Relaxed structures: PbZrO3/BiScO3 on BiScO3(001)

Each layer is strained to the substrate's lattice, and an alloy is one ordered cell. In a superlattice, the layers' middles were held while the interfaces relaxed.

Bulk PbZrO3, strained in its (001) plane, started from a⁻a⁻c⁻ tilts (PbZrO3), relaxed in r2SCAN:
{"group": "C2/c", "cell": {"a": 10.191, "b": 5.697, "c": 5.697, "beta": 123.56}, "sites": [["O", "4e", 0, 0.291, 0.75], ["O", "8f", 0.2356, 0.0573, 0.6787], ["Pb", "4e", 0, 0.2624, 0.25], ["Zr", "4c", 0.25, 0.25, 0]]}

Bulk BiScO3, strained in its (001) plane, started from a⁻a⁻c⁻ tilts (BiScO3), relaxed in r2SCAN:
{"group": "Imma", "cell": {"a": 5.697, "b": 8.105, "c": 5.697}, "sites": [["Bi", "4e", 0, 0.25, 0.4678], ["O", "4e", 0, 0.25, 0.8868], ["O", "8g", 0.25, 0.0697, 0.25], ["Sc", "4a", 0, 0, 0]]}

A superlattice of the two layers (11 Bi, 72 O, 13 Pb, 11 Sc and 13 Zr atoms), relaxed in r2SCAN:
120
Lattice="5.697 0 0 0 5.697 0 0 0 49.6474" pbc="T T T"
O 4.566 3.977 0.427
O 3.981 1.156 0.454
O 0.634 0.2 2.029
Bi 5.656 2.594 1.996
O 2.235 3.021 2.02
Bi 2.865 5.48 2.007
O 3.946 1.113 3.558
O 4.62 3.944 3.58
Sc 2.871 2.848 4.033
Sc 5.686 5.687 4.023
O 1.073 1.761 4.465
O 1.795 4.616 4.452
Bi 2.803 0.197 6.033
O 3.507 2.67 6.039
Bi 0.048 3.042 6.024
O 5.041 5.525 6.038
O 1.069 1.757 7.596
O 1.78 4.605 7.596
Sc 0 0 8.044
Sc 2.849 2.849 8.044
O 3.917 1.092 8.492
O 4.628 3.94 8.492
O 0.654 0.177 10.055
Bi 5.654 2.648 10.055
O 2.194 3.025 10.055
Bi 2.892 5.496 10.055
O 3.917 1.092 11.618
O 4.628 3.94 11.618
Sc 0 0 12.066
Sc 2.849 2.849 12.066
O 1.069 1.757 12.514
O 1.78 4.605 12.514
Bi 2.805 0.201 14.077
O 3.503 2.672 14.077
Bi 0.043 3.049 14.077
O 5.043 5.52 14.077
O 1.051 1.766 15.646
O 1.769 4.611 15.645
Sc 2.858 2.859 16.089
Sc 5.681 5.69 16.075
O 3.894 1.081 16.525
O 4.598 3.964 16.569
O 0.644 0.227 18.079
Bi 0.005 2.604 18.149
O 2.216 2.988 18.088
Bi 2.884 5.515 18.074
O 3.928 1.086 19.63
O 4.67 3.874 19.877
Sc 0.019 0.028 20.108
Sc 2.794 2.823 20.118
O 1.016 1.788 20.437
O 1.674 4.526 20.471
Bi 5.619 3.191 21.953
Pb 2.785 0.109 22.142
O 3.401 2.819 22.163
O 5.29 5.492 22.175
O 1.172 1.699 23.892
O 1.707 4.544 23.962
Zr 2.855 2.85 24.249
Zr 0.004 0.042 24.268
O 4.56 4.013 24.534
O 4.021 1.17 24.571
Pb 5.676 2.824 26.353
O 2.517 2.902 26.36
Pb 2.864 5.596 26.377
O 0.368 5.696 26.367
O 3.993 1.138 28.245
O 4.567 3.988 28.228
Zr 0.015 0.011 28.475
Zr 2.843 2.848 28.473
O 1.149 1.705 28.729
O 1.72 4.558 28.728
Pb 2.87 0.099 30.594
O 3.19 2.812 30.594
Pb 5.675 2.964 30.597
O 5.367 5.634 30.594
O 1.129 1.718 32.481
O 1.72 4.567 32.481
Zr 0 0 32.708
Zr 2.849 2.849 32.708
O 3.977 1.13 32.935
O 4.568 3.979 32.935
O 0.331 0.048 34.826
Pb 0.021 2.746 34.826
O 2.518 2.897 34.826
Pb 2.828 5.595 34.826
O 3.977 1.13 36.716
O 4.568 3.979 36.716
Zr 0 0 36.943
Zr 2.849 2.849 36.943
O 1.129 1.718 37.17
O 1.72 4.567 37.17
Pb 2.869 0.102 39.06
O 3.179 2.8 39.06
Pb 5.676 2.951 39.06
O 5.366 5.649 39.06
O 1.127 1.719 40.95
O 1.723 4.57 40.955
Zr 2.846 2.848 41.172
Zr 0 5.696 41.185
O 3.978 1.134 41.41
O 4.565 3.98 41.406
O 0.341 0.054 43.295
Pb 0.011 2.737 43.287
O 2.509 2.903 43.293
Pb 2.821 5.587 43.283
O 3.992 1.153 45.16
O 4.553 3.996 45.154
Zr 2.853 2.844 45.392
Zr 5.683 5.695 45.438
O 1.134 1.721 45.654
O 1.718 4.565 45.66
Pb 2.843 0.039 47.508
Pb 0.009 2.921 47.508
O 3.197 2.853 47.531
O 5.338 5.658 47.524
O 1.079 1.771 49.381
O 1.792 4.621 49.389
Zr 2.813 2.833 49.596
Sc 0.032 5.675 49.607
